Relaxed surfaces of WBa4O7 (P21)

Miller indices refer to the conventional cell with roughly a = 6.2 Å, b = 6.2 Å, c = 11.5 Å, beta = 106.2°. A slab's termination, or an adsorbate's site, needn't be the most stable one. Unless it was free, the lattice is the bulk crystal's, which may come from another functional.

A (001) slab (8 Ba, 14 O and 2 W atoms), relaxed in RPBE:
24
Lattice="6.3512 0 0 0 6.3831 0 0 0 25.1757" pbc="T T F"
O 0.778 3.609 7.956
Ba 4.814 2.939 8.271
Ba 1.189 6.039 8.292
O 5.042 0.257 8.443
O 3.723 4.674 9.961
O 2.894 0.926 10.053
W 4.589 0.003 10.317
Ba 1.532 3.158 10.337
O 6.311 5.445 10.626
O 5.52 1.738 10.685
O 4.16 6.185 12.227
Ba 1.498 0.252 12.586
Ba 4.684 3.444 12.59
O 2.022 2.994 12.948
O 6.223 2.254 14.55
O 0.663 4.929 14.491
Ba 4.65 6.349 14.839
W 1.593 3.195 14.858
O 3.289 4.118 15.122
O 2.459 1.482 15.214
O 1.14 3.449 16.733
Ba 4.993 2.847 16.884
Ba 1.368 6.131 16.905
O 5.404 0.418 17.219

A (001) slab with H added as an adsorbate (8 Ba, 1 H, 14 O and 2 W atoms, net moment 0.5 μB), relaxed in RPBE with the first 14 atoms held:
25
Lattice="6.3512 0 0 0 6.3831 0 0 0 25.1757" pbc="T T F"
O 0.778 3.609 6.706
Ba 4.814 2.939 7.021
Ba 1.189 6.039 7.042
O 5.042 0.257 7.193
O 3.723 4.674 8.711
O 2.894 0.926 8.803
W 4.589 0.003 9.067
Ba 1.532 3.158 9.087
O 5.52 1.738 9.435
O 6.311 5.445 9.376
O 4.16 6.185 10.977
Ba 1.498 0.252 11.336
Ba 4.684 3.444 11.34
O 2.022 2.994 11.698
O 0.554 4.895 13.164
O 6.221 2.159 13.283
Ba 4.691 0.013 13.481
W 1.538 3.192 13.594
O 3.188 4.259 13.945
O 2.529 1.548 14.031
O 0.988 3.471 15.43
Ba 4.836 2.966 15.625
Ba 1.53 6.018 15.64
O 5.305 0.284 16.099
H 4.96 0.022 16.976

A (001) slab with H added as an adsorbate (8 Ba, 1 H, 14 O and 2 W atoms, net moment 0.5 μB), relaxed in RPBE with the first 14 atoms held:
25
Lattice="6.3512 0 0 0 6.3831 0 0 0 25.1757" pbc="T T F"
O 0.778 3.609 6.706
Ba 4.814 2.939 7.021
Ba 1.189 6.039 7.042
O 5.042 0.257 7.193
O 3.723 4.674 8.711
O 2.894 0.926 8.803
W 4.589 0.003 9.067
Ba 1.532 3.158 9.087
O 5.52 1.738 9.435
O 6.311 5.445 9.376
O 4.16 6.185 10.977
Ba 1.498 0.252 11.336
Ba 4.684 3.444 11.34
O 2.022 2.994 11.698
O 0.567 4.904 13.22
O 6.214 2.199 13.333
Ba 4.7 0.062 13.486
W 1.57 3.184 13.597
O 3.218 4.261 13.887
O 2.531 1.522 13.985
O 1.113 3.43 15.461
Ba 4.916 3.186 15.607
Ba 1.566 5.988 15.623
O 5.238 5.927 16.08
H 4.984 6.169 16.992
